Relaxed structures from a DFT study of a free-standing 0.72 nm thick (100) film of NiAl (Pm-3m); 5 atomic layers, both faces Al-terminated

They can include metastable forms, forms that only their symmetry keeps from distorting, and reference structures, such as a clean host or a free molecule. Many lattices were held, and may come from another functional.

A film (3 Al and 2 Ni atoms), relaxed in PBEsol:
5
Lattice="2.8616 0 0 0 2.8616 0 0 0 20.7" pbc="T T F"
Al 1.431 1.431 7.526
Ni 0 0 8.863
Al 1.431 1.431 10.35
Ni 0 0 11.837
Al 1.431 1.431 13.174

A film (3 Al and 2 Ni atoms), relaxed in r2SCAN:
5
Lattice="2.8616 0 0 0 2.8616 0 0 0 20.7" pbc="T T F"
Al 1.431 1.431 7.528
Ni 0 0 8.855
Al 1.431 1.431 10.35
Ni 0 0 11.845
Al 1.431 1.431 13.172
